Relaxed structures from a DFT study of SiClI2 adsorbed on Mo/Si-terminated tetragonal MoSi2(110)

They can include metastable forms and reference structures, such as a clean host or a free molecule. Learned potentials proposed many of the starting structures, and made any amorphous part.

A slab (ClI2Mo28Si57), relaxed in rev-vdW-DF2 with the first 42 atoms held:
88
Lattice="12.0174 0 0 -6.0044 10.4182 0 0 0 25" pbc="T T F"
Si 10.746 0.245 6
Mo 8.155 0.744 6
Si 5.564 1.243 6
Si 3.021 1.733 6
Mo 0.43 2.232 6
Si 9.857 2.732 6
Si 7.314 3.222 6
Mo 4.723 3.721 6
Si 2.132 4.22 6
Si -0.411 4.71 6
Mo -3.002 5.209 6
Si 6.424 5.708 6
Si 3.881 6.198 6
Mo 1.29 6.697 6
Si -1.301 7.197 6
Si -3.844 7.686 6
Mo 5.583 8.186 6
Si 2.992 8.685 6
Si 0.449 9.175 6
Mo -2.142 9.674 6
Si -4.733 10.173 6
Mo 0 0 8.274
Si 9.426 0.499 8.274
Si 6.884 0.989 8.274
Mo 4.293 1.488 8.274
Si 1.702 1.988 8.274
Si -0.841 2.477 8.274
Mo 8.585 2.977 8.274
Si 5.994 3.476 8.274
Si 3.451 3.966 8.274
Mo 0.86 4.465 8.274
Si -1.731 4.964 8.274
Si 7.744 5.454 8.274
Mo 5.153 5.953 8.274
Si 2.562 6.452 8.274
Si 0.019 6.942 8.274
Mo -2.572 7.441 8.274
Si 6.854 7.941 8.274
Si 4.312 8.431 8.274
Mo 1.721 8.93 8.274
Si -0.871 9.429 8.274
Si -3.413 9.919 8.274
Mo 8.155 0.757 10.532
Mo 0.435 2.232 10.508
Mo 4.723 3.732 10.537
Si -0.393 4.706 10.544
Mo -2.997 5.205 10.509
Si 6.402 5.715 10.537
Mo 1.291 6.695 10.52
Mo 5.571 8.178 10.512
Mo -2.146 9.645 10.547
Si 10.743 0.247 10.563
Si 5.561 1.232 10.577
Si 3.025 1.725 10.572
Si 9.864 2.727 10.575
Si 7.308 3.212 10.573
Si 2.141 4.215 10.572
Si 3.867 6.203 10.579
Si -1.289 7.187 10.566
Si -3.853 7.679 10.558
Si 2.988 8.686 10.568
Si 0.445 9.174 10.584
Si -4.731 10.171 10.57
Mo 12.013 -0.001 12.713
Mo 4.287 1.472 12.729
Mo 0.871 4.465 12.712
Si -1.67 4.968 12.746
Si 7.696 5.411 12.671
Mo 1.721 8.926 12.723
Si 9.399 0.482 12.844
Si 1.685 1.995 12.826
Si -0.79 2.47 12.809
Mo 8.61 3.015 12.773
Si 5.944 3.427 12.835
Mo 5.191 5.968 12.774
Si 2.538 6.451 12.838
Mo -2.632 7.351 12.789
Si 6.841 7.996 12.784
Si 4.321 8.457 12.817
Si 6.924 0.971 12.852
Si 3.493 3.962 12.865
Si 0.05 6.937 12.865
Si -0.924 9.402 12.891
Si -3.391 9.908 12.869
Si -3.237 6.53 15.034
I 8.947 3.77 15.514
I 5.986 6.257 15.515
Cl -2.704 7.175 16.954

A slab (ClI2Mo28Si57), relaxed in rev-vdW-DF2 with the first 42 atoms held:
88
Lattice="12.0174 0 0 -6.0044 10.4182 0 0 0 25" pbc="T T F"
Si 10.746 0.245 6
Mo 8.155 0.744 6
Si 5.564 1.243 6
Si 3.021 1.733 6
Mo 0.43 2.232 6
Si 9.857 2.732 6
Si 7.314 3.222 6
Mo 4.723 3.721 6
Si 2.132 4.22 6
Si -0.411 4.71 6
Mo -3.002 5.209 6
Si 6.424 5.708 6
Si 3.881 6.198 6
Mo 1.29 6.697 6
Si -1.301 7.197 6
Si -3.844 7.686 6
Mo 5.583 8.186 6
Si 2.992 8.685 6
Si 0.449 9.175 6
Mo -2.142 9.674 6
Si -4.733 10.173 6
Mo 0 0 8.274
Si 9.426 0.499 8.274
Si 6.884 0.989 8.274
Mo 4.293 1.488 8.274
Si 1.702 1.988 8.274
Si -0.841 2.477 8.274
Mo 8.585 2.977 8.274
Si 5.994 3.476 8.274
Si 3.451 3.966 8.274
Mo 0.86 4.465 8.274
Si -1.731 4.964 8.274
Si 7.744 5.454 8.274
Mo 5.153 5.953 8.274
Si 2.562 6.452 8.274
Si 0.019 6.942 8.274
Mo -2.572 7.441 8.274
Si 6.854 7.941 8.274
Si 4.312 8.431 8.274
Mo 1.721 8.93 8.274
Si -0.871 9.429 8.274
Si -3.413 9.919 8.274
Mo 8.172 0.742 10.508
Si 5.56 1.244 10.545
Mo 0.433 2.23 10.527
Mo 4.713 3.718 10.523
Mo 9.012 5.194 10.527
Mo 1.291 6.707 10.527
Mo 5.58 8.19 10.512
Mo -2.148 9.682 10.524
Si 10.755 0.245 10.565
Si 3.01 1.736 10.569
Si 9.866 2.73 10.572
Si 7.313 3.224 10.567
Si 2.134 4.221 10.581
Si -0.411 4.707 10.573
Si 6.421 5.716 10.565
Si 3.874 6.201 10.571
Si -1.306 7.189 10.562
Si -3.848 7.688 10.563
Si 3 8.683 10.571
Si 0.448 9.171 10.567
Si -4.729 10.173 10.581
Mo 0.002 0.005 12.727
Si 6.909 0.983 12.686
Mo 0.858 4.459 12.727
Mo 5.147 5.97 12.716
Mo -2.58 7.432 12.712
Si 9.435 0.496 12.808
Mo 4.381 1.472 12.779
Si -0.824 2.478 12.84
Mo 8.538 2.965 12.776
Si 5.961 3.539 12.8
Si -1.76 4.966 12.84
Si 7.757 5.488 12.812
Si 2.526 6.445 12.849
Si 0.021 6.898 12.815
Si 6.825 7.955 12.824
Si 4.325 8.444 12.832
Mo 1.682 8.955 12.772
Si -0.92 9.38 12.805
Si 1.702 1.984 12.857
Si 3.484 3.964 12.877
Si -3.375 9.912 12.871
Si 5.349 1.264 15.051
I 7.673 2.828 15.517
I 0.917 9.391 15.52
Cl 4.516 1.431 16.959

A slab (ClI2Mo28Si57), relaxed in rev-vdW-DF2 with the first 42 atoms held:
88
Lattice="12.0174 0 0 -6.0044 10.4182 0 0 0 25" pbc="T T F"
Si 10.746 0.245 6
Mo 8.155 0.744 6
Si 5.564 1.243 6
Si 3.021 1.733 6
Mo 0.43 2.232 6
Si 9.857 2.732 6
Si 7.314 3.222 6
Mo 4.723 3.721 6
Si 2.132 4.22 6
Si -0.411 4.71 6
Mo -3.002 5.209 6
Si 6.424 5.708 6
Si 3.881 6.198 6
Mo 1.29 6.697 6
Si -1.301 7.197 6
Si -3.844 7.686 6
Mo 5.583 8.186 6
Si 2.992 8.685 6
Si 0.449 9.175 6
Mo -2.142 9.674 6
Si -4.733 10.173 6
Mo 0 0 8.274
Si 9.426 0.499 8.274
Si 6.884 0.989 8.274
Mo 4.293 1.488 8.274
Si 1.702 1.988 8.274
Si -0.841 2.477 8.274
Mo 8.585 2.977 8.274
Si 5.994 3.476 8.274
Si 3.451 3.966 8.274
Mo 0.86 4.465 8.274
Si -1.731 4.964 8.274
Si 7.744 5.454 8.274
Mo 5.153 5.953 8.274
Si 2.562 6.452 8.274
Si 0.019 6.942 8.274
Mo -2.572 7.441 8.274
Si 6.854 7.941 8.274
Si 4.312 8.431 8.274
Mo 1.721 8.93 8.274
Si -0.871 9.429 8.274
Si -3.413 9.919 8.274
Mo 8.156 0.742 10.513
Mo 0.427 2.221 10.519
Mo 4.721 3.705 10.526
Mo -3.001 5.218 10.523
Mo 1.295 6.699 10.506
Mo 5.585 8.199 10.524
Si 10.735 0.246 10.575
Si 5.57 1.243 10.582
Si 3.025 1.738 10.576
Si 9.858 2.732 10.561
Si 7.314 3.221 10.566
Si 2.135 4.222 10.563
Si -0.41 4.712 10.561
Si 6.424 5.704 10.561
Si 3.882 6.196 10.56
Si -1.295 7.194 10.579
Si -3.849 7.679 10.575
Si 2.998 8.682 10.566
Si 0.46 9.172 10.557
Mo -2.141 9.675 10.563
Si -4.748 10.176 10.56
Mo 8.591 2.98 12.71
Mo 0.861 4.466 12.709
Mo 5.151 5.947 12.705
Mo 1.73 8.923 12.716
Mo 12.009 0.003 12.784
Si 9.39 0.502 12.827
Si 6.934 0.99 12.828
Mo 4.304 1.499 12.796
Si 1.668 2.025 12.792
Si -0.821 2.501 12.815
Si 5.982 3.498 12.82
Si 3.476 3.989 12.824
Si -1.747 4.934 12.811
Si 7.759 5.427 12.829
Si 2.544 6.453 12.821
Si 0.065 6.93 12.811
Mo -2.56 7.415 12.782
Si 6.812 7.908 12.818
Si 4.334 8.401 12.825
Si -0.827 9.411 12.791
Si -3.441 9.91 12.799
Si -3.187 10.072 15.152
Cl 4.277 1.399 15.395
I -2.303 7.517 15.64
I 0.011 0.095 15.658
